Relaxed structures: Pbcn Mo2C(101) on R-3m NaLuS2(0001)

2 cells of Mo2C(101) on 6 of NaLuS2(0001), with [10-1] along [1-100]; the film is strained by −4.1% and −4.8% in the plane and +4.1% along its normal. The learned potential PET-MAD placed the film on the substrate, for up to three pairs of terminations. DFT then relaxed up to 6 Å on each side of the interface, with the rest of the substrate held and the rest of the film rigid, and the same atoms of each slab alone.

The interface (28 C, 18 Lu, 56 Mo, 18 Na and 36 S atoms), relaxed in r2SCAN+rVV10:
156
Lattice="-5.7972 -3.347 0 5.7972 -10.0411 0 0 0 44.8" pbc="T T F"
Na 1.907 -10.055 6.541
Na -0.026 -6.708 6.541
Na -1.958 -3.361 6.541
S 1.935 -7.807 7.91
S 0.003 -4.46 7.91
S -1.93 -1.113 7.91
S -0.007 -11.159 7.952
S -1.94 -7.812 7.952
S -3.872 -4.465 7.952
Lu 1.908 -12.283 9.437
Lu -0.024 -8.936 9.437
Lu 3.878 -8.919 9.409
Lu -1.957 -5.589 9.437
Lu 1.946 -5.572 9.409
Lu 0.013 -2.224 9.409
S 1.944 -10.032 10.905
S 0.012 -6.685 10.905
S 3.851 -6.701 10.911
S 1.918 -3.354 10.911
S -1.921 -3.338 10.905
S -0.014 -0.007 10.911
Na 0 -11.157 12.687
Na -1.932 -7.81 12.687
Na 1.932 -7.81 12.687
Na -3.865 -4.463 12.687
Na 0 -4.463 12.687
Na -1.932 -1.116 12.687
S 0 -8.925 14.478
S 3.865 -8.925 14.478
S -1.932 -5.578 14.478
S 1.932 -5.578 14.478
S -3.865 -2.231 14.478
S 0 -2.231 14.478
Lu 1.932 -10.041 15.956
Lu 0 -6.694 15.956
Lu 3.865 -6.694 15.956
Lu -1.932 -3.347 15.956
Lu 1.932 -3.347 15.956
Lu 0 0 15.956
S 0 -11.157 17.434
S -1.932 -7.81 17.434
S 1.932 -7.81 17.434
S -3.865 -4.463 17.434
S 0 -4.463 17.434
S -1.932 -1.116 17.434
Na 0 -8.925 19.225
Na 3.865 -8.925 19.225
Na -1.932 -5.578 19.225
Na 1.932 -5.578 19.225
Na -3.865 -2.231 19.225
Na 0 -2.231 19.225
S 1.936 -10.008 21.029
S 3.816 -6.697 21.001
S -1.909 -3.359 21.041
S 1.865 -3.368 21.026
S -0.025 -0.017 20.974
S 0.017 -6.643 21.056
Lu -0.03 -11.189 22.435
Lu -1.972 -7.786 22.442
Lu 1.934 -7.783 22.517
Lu -3.897 -4.468 22.479
Lu -1.939 -1.12 22.494
Lu -0.014 -4.438 22.586
S -0.093 -8.914 23.78
S -1.986 -5.616 23.869
S -3.895 -2.27 23.859
S 3.905 -8.935 24.036
S -0.036 -2.14 24.079
S 1.982 -5.545 24.235
Na 1.735 -10.019 25.022
Na -0.071 -6.821 25.348
Na -1.941 -3.465 25.383
C -1.098 -10.513 26.75
Mo 4.146 -9.155 26.801
Mo 2.853 -6.231 26.831
C -4.011 -5.473 26.769
Mo -0.075 -1.352 26.83
Mo 1.211 -4.123 26.87
C -0.538 -5.059 26.974
C 2.449 -10.137 27.129
Mo -2.155 -6.081 27.428
Mo 0.736 -11.104 27.535
Mo -0.624 -8.688 27.67
Mo -3.57 -3.66 27.736
Mo 1.811 -8.749 28.62
Mo 0.419 -6.154 28.591
Mo -1.079 -3.74 28.591
Mo 3.321 -11.195 28.673
C 2.346 -6.799 28.758
C -0.548 -1.79 28.775
C -1.284 -7.194 28.944
C 1.617 -12.22 29.024
Mo -1.501 -10.709 29.076
Mo -4.404 -5.693 29.083
Mo 5.623 -9.839 29.211
Mo 2.728 -4.806 29.176
Mo -1.857 -5.878 30.435
Mo 1.024 -10.884 30.458
Mo -0.477 -8.389 30.459
Mo -3.363 -3.393 30.48
C -0.733 -11.855 30.712
C 1.484 -8.886 30.709
C -3.62 -6.838 30.711
C -1.4 -3.885 30.696
Mo 3.386 -9.594 30.995
Mo 2.044 -6.943 30.959
Mo 0.498 -4.585 30.987
Mo -0.86 -1.938 30.989
Mo 0.178 -12.985 32.248
Mo -1.33 -10.56 32.246
Mo -2.721 -7.965 32.248
Mo -4.229 -5.539 32.246
C 4.273 -10.688 32.537
C -0.794 -8.617 32.533
C 1.375 -5.668 32.537
C -3.693 -3.596 32.533
Mo 2.514 -11.649 32.817
Mo 1.16 -9.127 32.817
Mo -0.385 -6.628 32.817
Mo -1.739 -4.106 32.817
Mo 3.75 -9.367 34.062
Mo 2.173 -6.87 34.064
Mo 0.851 -4.346 34.062
Mo -0.726 -1.85 34.064
C 1.98 -10.295 34.342
C -0.919 -5.275 34.342
C 4.13 -7.375 34.363
C 1.231 -2.354 34.363
Mo 0.272 -11.34 34.615
Mo -1.145 -8.77 34.62
Mo -2.627 -6.319 34.615
Mo -4.043 -3.75 34.62
Mo 2.846 -11.428 35.895
Mo 1.317 -9.036 35.906
Mo -0.053 -6.408 35.895
Mo -1.582 -4.015 35.906
C 1.14 -12.466 36.143
C -1.759 -7.445 36.143
C 1.89 -7.079 36.154
C -1.009 -2.058 36.154
Mo 5.208 -10.095 36.393
Mo 2.309 -5.074 36.393
Mo 3.851 -7.58 36.483
Mo 0.952 -2.559 36.483
Mo -0.809 -8.694 37.502
Mo -3.708 -3.674 37.502
Mo 0.489 -11.115 37.611
Mo -2.41 -6.094 37.611
Mo 3.012 -9.897 38.119
C 4.661 -8.845 38.059
Mo 1.459 -7.275 38.109
Mo 0.113 -4.877 38.119
C 1.762 -3.824 38.059
Mo -1.44 -2.255 38.109
C 1.035 -9.243 38.319
C -1.863 -4.223 38.319

The strained slab of Pbcn Mo2C(101) alone (28 C and 56 Mo atoms), relaxed in r2SCAN+rVV10:
84
Lattice="-5.7972 -3.347 0 5.7972 -10.0411 0 0 0 25.6" pbc="T T F"
C -1.166 -10.517 6.939
C -4.065 -5.496 6.939
Mo 2.747 -6.479 7.228
Mo -0.152 -1.458 7.228
C 2.443 -10.116 7.275
Mo 4.166 -9.178 7.27
C -0.457 -5.093 7.276
Mo 1.268 -4.158 7.27
Mo 0.728 -10.999 7.705
Mo -2.171 -5.979 7.705
Mo -0.685 -8.673 7.889
Mo -3.584 -3.652 7.889
Mo 3.269 -11.191 8.945
Mo 1.763 -8.742 8.851
Mo 0.371 -6.17 8.945
Mo -1.137 -3.721 8.851
C 1.559 -12.216 9.187
C -1.339 -7.195 9.186
C 2.321 -6.811 9.17
C -0.578 -1.79 9.17
Mo -1.499 -10.648 9.388
Mo 5.596 -9.821 9.447
Mo -4.398 -5.628 9.387
Mo 2.697 -4.8 9.447
Mo 1.005 -10.904 10.711
Mo -0.517 -8.402 10.719
Mo -1.893 -5.883 10.711
Mo -3.416 -3.381 10.718
C -0.765 -11.861 10.978
C 1.445 -8.912 10.952
C -3.664 -6.84 10.977
C -1.453 -3.891 10.952
Mo 3.35 -9.603 11.281
Mo 1.994 -6.971 11.275
Mo 0.451 -4.583 11.281
Mo -0.905 -1.951 11.276
Mo 0.145 -12.985 12.516
Mo -1.363 -10.56 12.514
Mo -2.753 -7.965 12.516
Mo -4.262 -5.539 12.514
C 4.24 -10.688 12.805
C -0.827 -8.617 12.801
C 1.342 -5.668 12.805
C -3.725 -3.596 12.801
Mo 2.481 -11.649 13.085
Mo 1.127 -9.127 13.085
Mo -0.418 -6.628 13.085
Mo -1.772 -4.106 13.085
Mo 3.717 -9.367 14.33
Mo 2.14 -6.871 14.332
Mo 0.818 -4.347 14.33
Mo -0.759 -1.85 14.332
C 1.947 -10.295 14.61
C 4.097 -7.375 14.631
C -0.952 -5.275 14.61
C 1.199 -2.355 14.631
Mo 0.239 -11.34 14.883
Mo -1.177 -8.77 14.889
Mo -2.659 -6.32 14.883
Mo -4.076 -3.75 14.889
Mo 2.813 -11.429 16.163
Mo 1.284 -9.036 16.174
Mo -0.086 -6.408 16.163
Mo -1.615 -4.015 16.174
C 1.107 -12.466 16.411
C -1.791 -7.446 16.411
C 1.857 -7.079 16.422
C -1.042 -2.058 16.422
Mo 5.175 -10.095 16.661
Mo 2.276 -5.074 16.661
Mo 3.818 -7.58 16.752
Mo 0.919 -2.56 16.752
Mo -0.842 -8.695 17.77
Mo -3.741 -3.674 17.77
Mo 0.456 -11.115 17.879
Mo -2.443 -6.094 17.879
C 4.628 -8.845 18.328
C 1.73 -3.825 18.328
Mo 2.979 -9.898 18.387
Mo 1.426 -7.275 18.378
Mo 0.08 -4.877 18.387
Mo -1.472 -2.255 18.378
C 1.003 -9.243 18.587
C -1.896 -4.223 18.587

The interface (28 C, 18 Lu, 56 Mo, 18 Na and 36 S atoms), relaxed in r2SCAN+rVV10:
156
Lattice="-5.7972 -3.347 0 5.7972 -10.0411 0 0 0 46.08" pbc="T T F"
Na 1.907 -10.055 6.888
Na -0.026 -6.708 6.888
Na -1.958 -3.361 6.888
S -0.007 -11.159 8.299
S -1.94 -7.812 8.299
S 1.935 -7.807 8.257
S -3.872 -4.465 8.299
S 0.003 -4.46 8.257
S -1.93 -1.113 8.257
Lu 1.908 -12.283 9.784
Lu -0.024 -8.936 9.784
Lu 3.878 -8.919 9.756
Lu -1.957 -5.589 9.784
Lu 1.946 -5.572 9.756
Lu 0.013 -2.224 9.756
S 1.944 -10.032 11.252
S 0.012 -6.685 11.252
S 3.851 -6.701 11.259
S 1.918 -3.354 11.259
S -1.921 -3.338 11.252
S -0.014 -0.007 11.259
Na 0 -11.157 13.034
Na -1.932 -7.81 13.034
Na 1.932 -7.81 13.034
Na -3.865 -4.463 13.034
Na 0 -4.463 13.034
Na -1.932 -1.116 13.034
S 0 -8.925 14.825
S 3.865 -8.925 14.825
S -1.932 -5.578 14.825
S 1.932 -5.578 14.825
S -3.865 -2.231 14.825
S 0 -2.231 14.825
Lu 1.932 -10.041 16.303
Lu 0 -6.694 16.303
Lu 3.865 -6.694 16.303
Lu -1.932 -3.347 16.303
Lu 1.932 -3.347 16.303
Lu 0 0 16.303
S 0 -11.157 17.781
S -1.932 -7.81 17.781
S 1.932 -7.81 17.781
S -3.865 -4.463 17.781
S 0 -4.463 17.781
S -1.932 -1.116 17.781
Na 0 -8.925 19.573
Na 3.865 -8.925 19.573
Na -1.932 -5.578 19.573
Na 1.932 -5.578 19.573
Na -3.865 -2.231 19.573
Na 0 -2.231 19.573
S -0.015 -13.356 21.342
S -3.853 -6.704 21.32
S -1.925 -3.33 21.323
S 1.966 -10.002 21.417
S 0.055 -6.683 21.396
S 3.855 -6.71 21.412
Lu -1.929 -7.774 22.808
Lu -3.877 -4.456 22.808
Lu -0.007 -4.401 22.817
Lu 0.035 -11.17 22.853
Lu 1.954 -7.796 22.897
Lu -1.891 -1.14 22.855
S -0.033 -8.922 24.224
S -1.958 -5.554 24.225
S -3.838 -2.263 24.264
S 0.046 -2.211 24.262
S 1.942 -5.478 24.437
S 3.95 -8.951 24.49
Na 1.793 -10.054 25.71
Na -0.112 -6.744 25.674
Na -1.773 -3.353 25.841
Mo 4.751 -9.556 26.897
Mo 1.961 -4.686 26.895
C 2.039 -11.317 27.885
C -0.844 -6.338 27.915
Mo -2.808 -5.938 27.927
Mo 0.049 -10.947 28.006
C 2.844 -6.064 28.046
Mo -4.122 -3.336 28.045
C -0.111 -0.979 27.999
Mo -1.161 -8.419 28.078
Mo -0.178 -4.488 28.536
Mo 2.681 -9.477 28.582
Mo 1.055 -6.902 28.635
Mo -1.862 -1.858 28.61
Mo 5.078 -9.663 29.742
Mo 2.198 -4.641 29.73
Mo 0.747 -1.977 29.706
Mo 3.646 -7 29.791
C -0.213 -11.049 30.02
C 1.972 -8.139 30.02
C -3.112 -6.015 29.953
C -0.923 -3.127 29.956
Mo 1.766 -11.521 30.268
Mo 0.18 -9.064 30.322
Mo -1.139 -6.499 30.265
Mo -2.727 -4.035 30.268
Mo 2.778 -9.312 31.524
Mo 1.399 -6.779 31.517
Mo -0.133 -4.282 31.506
Mo -1.483 -1.779 31.492
C 4.737 -9.831 31.834
C -0.371 -7.727 31.809
C 1.827 -4.787 31.827
C -3.258 -2.717 31.799
Mo -0.521 -11.227 32.124
Mo -2.055 -8.816 32.102
Mo -3.417 -6.188 32.088
Mo -4.94 -3.812 32.084
Mo 1.934 -11.46 33.346
Mo 0.544 -8.865 33.348
Mo -0.964 -6.44 33.346
Mo -2.355 -3.845 33.348
C -1.158 -9.915 33.637
C 2.471 -9.518 33.633
C -4.057 -4.895 33.637
C -0.428 -4.497 33.633
Mo 4.424 -10.028 33.917
Mo 2.88 -7.529 33.917
Mo 1.526 -5.007 33.917
Mo -0.019 -2.509 33.917
Mo -0.36 -11.127 35.158
Mo -1.678 -8.602 35.165
Mo -3.259 -6.106 35.158
Mo -4.576 -3.582 35.165
C 1.595 -11.621 35.461
C -1.304 -6.6 35.461
C 2.347 -6.172 35.464
C -0.551 -1.151 35.464
Mo 2.114 -9.663 35.717
Mo 0.639 -7.208 35.702
Mo -0.785 -4.642 35.717
Mo -2.26 -2.187 35.702
Mo 4.627 -9.885 37.045
Mo 3.221 -7.31 37.008
Mo 1.728 -4.864 37.045
Mo 0.322 -2.289 37.008
C 1.501 -8.356 37.233
C -1.398 -3.335 37.233
C -0.661 -11.295 37.357
Mo -0.242 -9.337 37.428
C -3.559 -6.275 37.357
Mo -3.141 -4.316 37.428
Mo 1.274 -11.802 37.539
Mo -1.624 -6.781 37.539
Mo 2.513 -9.608 38.573
Mo -0.386 -4.588 38.573
Mo 0.828 -7.07 38.687
Mo -2.071 -2.049 38.687
C -0.838 -8.135 39.045
C -3.737 -3.115 39.045
C 4.344 -10.123 39.229
Mo 3.279 -5.824 39.17
C 1.446 -5.103 39.229
Mo 0.38 -0.804 39.17

The strained slab of Pbcn Mo2C(101) alone (28 C and 56 Mo atoms), relaxed in r2SCAN+rVV10:
84
Lattice="-5.7972 -3.347 0 5.7972 -10.0411 0 0 0 25.6" pbc="T T F"
Mo 4.719 -9.431 6.79
Mo 1.821 -4.411 6.79
C 2.178 -11.341 7.275
C -0.72 -6.321 7.275
Mo 0.255 -10.78 7.61
Mo -1.143 -8.32 7.627
C 2.832 -5.952 7.621
Mo -2.643 -5.76 7.61
Mo -4.042 -3.3 7.627
C -0.068 -0.931 7.621
Mo 1.062 -6.844 8.24
Mo -1.837 -1.823 8.24
Mo 2.66 -9.536 8.266
Mo -0.238 -4.515 8.266
Mo 5.147 -9.595 9.339
Mo 3.678 -7.022 9.264
Mo 2.248 -4.575 9.339
Mo 0.779 -2.001 9.264
C -0.173 -10.977 9.631
C 1.989 -8.097 9.635
C -3.072 -5.956 9.631
C -0.91 -3.077 9.635
Mo 0.163 -8.99 9.892
Mo -2.736 -3.97 9.892
Mo 1.792 -11.476 9.973
Mo -1.107 -6.456 9.973
Mo 1.452 -6.754 11.143
Mo -1.447 -1.733 11.143
Mo 2.789 -9.269 11.157
Mo -0.109 -4.249 11.157
C 4.75 -9.782 11.461
C -0.321 -7.7 11.464
C 1.851 -4.762 11.461
C -3.22 -2.68 11.464
Mo -0.505 -11.181 11.727
Mo -2.025 -8.786 11.739
Mo -3.404 -6.16 11.727
Mo -4.924 -3.765 11.739
Mo 1.963 -11.423 12.986
Mo 0.573 -8.828 12.988
Mo -0.936 -6.402 12.986
Mo -2.326 -3.807 12.988
C -1.13 -9.878 13.278
C 2.499 -9.48 13.274
C -4.028 -4.857 13.278
C -0.399 -4.459 13.274
Mo 4.453 -9.99 13.557
Mo 2.908 -7.491 13.557
Mo 1.554 -4.969 13.557
Mo 0.01 -2.471 13.557
Mo -0.332 -11.089 14.798
Mo -1.649 -8.565 14.805
Mo -3.23 -6.069 14.798
Mo -4.548 -3.544 14.805
C 1.623 -11.583 15.102
C -1.275 -6.562 15.102
C 2.376 -6.134 15.104
C -0.523 -1.113 15.104
Mo 0.667 -7.17 15.342
Mo -2.231 -2.15 15.342
Mo 2.142 -9.625 15.357
Mo -0.756 -4.604 15.357
Mo 3.249 -7.272 16.648
Mo 0.351 -2.251 16.648
Mo 4.655 -9.847 16.686
Mo 1.757 -4.827 16.686
C 1.529 -8.318 16.874
C -1.369 -3.297 16.874
C -0.632 -11.258 16.997
C -3.531 -6.237 16.997
Mo -0.214 -9.299 17.069
Mo -3.112 -4.279 17.069
Mo 1.303 -11.764 17.18
Mo -1.596 -6.743 17.18
Mo 2.541 -9.571 18.214
Mo -0.358 -4.55 18.214
Mo 0.856 -7.032 18.327
Mo -2.042 -2.012 18.327
C -0.81 -8.098 18.685
C -3.708 -3.077 18.685
Mo 3.307 -5.787 18.81
Mo 0.409 -0.766 18.81
C 4.373 -10.086 18.87
C 1.474 -5.065 18.87

The interface (28 C, 18 Lu, 56 Mo, 18 Na and 36 S atoms), relaxed in r2SCAN+rVV10:
156
Lattice="-5.7972 -3.347 0 5.7972 -10.0411 0 0 0 46.08" pbc="T T F"
Na 1.907 -10.055 6.913
Na -0.026 -6.708 6.913
Na -1.958 -3.361 6.913
S -0.007 -11.159 8.324
S -1.94 -7.812 8.324
S 1.935 -7.807 8.282
S -3.872 -4.465 8.324
S 0.003 -4.46 8.282
S -1.93 -1.113 8.282
Lu 1.908 -12.283 9.809
Lu -0.024 -8.936 9.809
Lu 3.878 -8.919 9.781
Lu -1.957 -5.589 9.809
Lu 1.946 -5.572 9.781
Lu 0.013 -2.224 9.781
S 1.944 -10.032 11.277
S 0.012 -6.685 11.277
S 3.851 -6.701 11.283
S 1.918 -3.354 11.283
S -1.921 -3.338 11.277
S -0.014 -0.007 11.283
Na 0 -11.157 13.059
Na -1.932 -7.81 13.059
Na 1.932 -7.81 13.059
Na -3.865 -4.463 13.059
Na 0 -4.463 13.059
Na -1.932 -1.116 13.059
S 0 -8.925 14.85
S 3.865 -8.925 14.85
S -1.932 -5.578 14.85
S 1.932 -5.578 14.85
S -3.865 -2.231 14.85
S 0 -2.231 14.85
Lu 1.932 -10.041 16.328
Lu 0 -6.694 16.328
Lu 3.865 -6.694 16.328
Lu -1.932 -3.347 16.328
Lu 1.932 -3.347 16.328
Lu 0 0 16.328
S 0 -11.157 17.806
S -1.932 -7.81 17.806
S 1.932 -7.81 17.806
S -3.865 -4.463 17.806
S 0 -4.463 17.806
S -1.932 -1.116 17.806
Na 0 -8.925 19.597
Na 3.865 -8.925 19.597
Na -1.932 -5.578 19.597
Na 1.932 -5.578 19.597
Na -3.865 -2.231 19.597
Na 0 -2.231 19.597
S -1.911 -10.032 21.253
S -0.017 -6.591 21.332
S 1.978 -10.109 21.367
S 1.856 -3.278 21.45
S 0.02 -0.083 21.478
S -1.985 -3.371 21.6
Lu -1.953 -7.791 22.748
Lu 1.953 -7.775 22.68
Lu -0.032 -11.164 22.793
Lu 3.879 -11.144 22.999
Lu 0.016 -4.456 23.014
Lu -3.914 -4.516 23.062
S -0.042 -8.892 24.045
S 3.857 -8.836 24.245
S 2.043 -5.567 24.257
S -1.88 -5.73 24.449
S 1.806 -12.247 24.508
S -0.056 -2.228 24.615
Na 1.809 -9.565 25.561
Na 0.669 -7.098 25.74
Na -2.106 -3.502 26.036
Mo 1.18 -11.853 26.992
Mo -1.797 -6.378 27.043
C -3.653 -5.772 27.047
C -0.532 -10.95 27.051
C -0.061 -5.415 27.218
C 2.777 -10.68 27.299
Mo 1.697 -4.503 27.55
Mo 0.317 -1.95 27.521
Mo 4.487 -9.554 27.584
Mo 3.377 -7.067 27.669
Mo 2.058 -9.213 28.73
Mo 0.514 -6.765 28.76
Mo -0.828 -4.201 28.753
C 0.123 -8.762 28.89
C -2.776 -3.751 28.926
Mo -2.409 -1.76 28.87
C 2.322 -5.818 28.967
C -0.615 -0.818 29.006
Mo -0.387 -10.726 29.224
Mo -3.311 -5.684 29.215
Mo -1.76 -8.095 29.259
Mo -4.692 -3.137 29.269
Mo 2.925 -7.096 30.526
Mo 1.433 -4.681 30.515
Mo 4.321 -9.699 30.553
Mo 0.023 -2.081 30.551
C 0.253 -12.017 30.795
C 2.374 -9.06 30.79
C -2.645 -6.972 30.776
C -0.51 -4.04 30.821
Mo 2.018 -11.072 31.095
Mo 0.425 -8.582 31.086
Mo -0.862 -6.057 31.08
Mo -2.473 -3.584 31.106
Mo -0.584 -10.812 32.332
Mo -2.157 -8.307 32.342
Mo -3.48 -5.799 32.328
Mo -5.052 -3.291 32.357
C -0.379 -7.369 32.634
C 3.259 -6.966 32.63
C -3.278 -2.349 32.634
C 0.361 -1.945 32.63
Mo 2.724 -8.913 32.914
Mo 1.333 -6.326 32.914
Mo -0.175 -3.892 32.914
Mo -1.566 -1.305 32.914
Mo 1.639 -11.266 34.159
Mo 0.26 -8.668 34.152
Mo -1.26 -6.246 34.159
Mo -2.639 -3.647 34.152
C -0.286 -10.615 34.437
C 3.329 -10.195 34.443
C -3.185 -5.594 34.437
C 0.43 -5.175 34.443
Mo 5.094 -9.256 34.73
Mo 3.562 -6.75 34.738
Mo 2.196 -4.236 34.73
Mo 0.663 -1.729 34.738
Mo 2.55 -8.995 36.009
Mo 0.969 -6.492 35.968
Mo -0.349 -3.974 36.009
Mo -1.929 -1.472 35.968
C 0.574 -8.496 36.242
C -2.325 -3.476 36.242
C 2.761 -5.577 36.267
C -0.138 -0.556 36.267
Mo 0.11 -10.477 36.541
Mo -1.363 -7.818 36.521
Mo -2.789 -5.456 36.541
Mo -4.261 -2.797 36.521
Mo 4.739 -9.398 37.683
Mo 3.426 -6.934 37.74
Mo 1.841 -4.377 37.683
Mo 0.527 -1.914 37.74
C 0.722 -11.894 38.227
Mo 2.476 -10.87 38.245
C -2.176 -6.873 38.227
Mo -0.423 -5.849 38.245
C 2.834 -8.822 38.294
Mo 0.88 -8.365 38.269
C -0.064 -3.801 38.294
Mo -2.018 -3.344 38.269
Mo -0.261 -10.425 39.173
Mo -3.16 -5.404 39.173

The strained slab of Pbcn Mo2C(101) alone (28 C and 56 Mo atoms), relaxed in r2SCAN+rVV10:
84
Lattice="-5.7972 -3.347 0 5.7972 -10.0411 0 0 0 25.6" pbc="T T F"
C -0.71 -10.931 6.661
C -3.609 -5.911 6.661
Mo 1.137 -11.594 6.817
Mo -1.761 -6.573 6.817
C 2.829 -10.552 6.909
C -0.07 -5.531 6.909
Mo 4.536 -9.559 7.285
Mo 1.637 -4.539 7.285
Mo 3.289 -7.073 7.407
Mo 0.391 -2.052 7.407
Mo 2.037 -9.261 8.424
Mo -0.862 -4.24 8.424
Mo 0.527 -6.788 8.493
Mo -2.371 -1.768 8.493
C 0.115 -8.761 8.627
C -2.784 -3.74 8.627
C 2.296 -5.81 8.729
C -0.603 -0.789 8.729
Mo -0.404 -10.711 8.857
Mo -3.303 -5.69 8.857
Mo -1.78 -8.106 8.95
Mo -4.679 -3.086 8.95
Mo 4.323 -9.688 10.236
Mo 1.425 -4.667 10.236
Mo 2.904 -7.104 10.263
Mo 0.005 -2.084 10.263
C 0.25 -11.985 10.475
C 2.372 -9.065 10.498
C -2.649 -6.965 10.475
C -0.526 -4.044 10.498
Mo 2.032 -11.079 10.779
Mo 0.419 -8.586 10.798
Mo -0.866 -6.058 10.779
Mo -2.48 -3.566 10.798
Mo -0.587 -10.805 12.027
Mo -3.486 -5.785 12.027
Mo -2.17 -8.295 12.059
Mo -5.069 -3.274 12.059
C -0.388 -7.365 12.336
C 3.25 -6.962 12.332
C -3.287 -2.344 12.336
C 0.352 -1.941 12.332
Mo 2.715 -8.909 12.616
Mo 1.324 -6.322 12.616
Mo -0.183 -3.888 12.616
Mo -1.575 -1.301 12.616
Mo 1.63 -11.262 13.862
Mo 0.251 -8.664 13.854
Mo -1.268 -6.242 13.862
Mo -2.648 -3.643 13.854
C -0.295 -10.611 14.139
C 3.32 -10.191 14.145
C -3.194 -5.59 14.139
C 0.421 -5.17 14.145
Mo 5.086 -9.252 14.433
Mo 3.553 -6.745 14.44
Mo 2.187 -4.231 14.433
Mo 0.655 -1.725 14.44
Mo 2.541 -8.991 15.712
Mo 0.961 -6.488 15.67
Mo -0.358 -3.97 15.712
Mo -1.938 -1.468 15.67
C 0.565 -8.492 15.944
C -2.334 -3.472 15.944
C 2.752 -5.572 15.969
C -0.147 -0.552 15.969
Mo 0.101 -10.473 16.243
Mo -1.372 -7.814 16.223
Mo -2.797 -5.452 16.243
Mo -4.27 -2.793 16.223
Mo 4.73 -9.394 17.386
Mo 3.417 -6.93 17.443
Mo 1.832 -4.373 17.386
Mo 0.518 -1.91 17.443
C 0.714 -11.89 17.93
Mo 2.467 -10.866 17.947
C -2.185 -6.869 17.93
Mo -0.432 -5.845 17.947
C 2.826 -8.818 17.996
Mo 0.872 -8.361 17.972
C -0.073 -3.797 17.996
Mo -2.027 -3.34 17.972
Mo -0.27 -10.421 18.876
Mo -3.169 -5.4 18.876
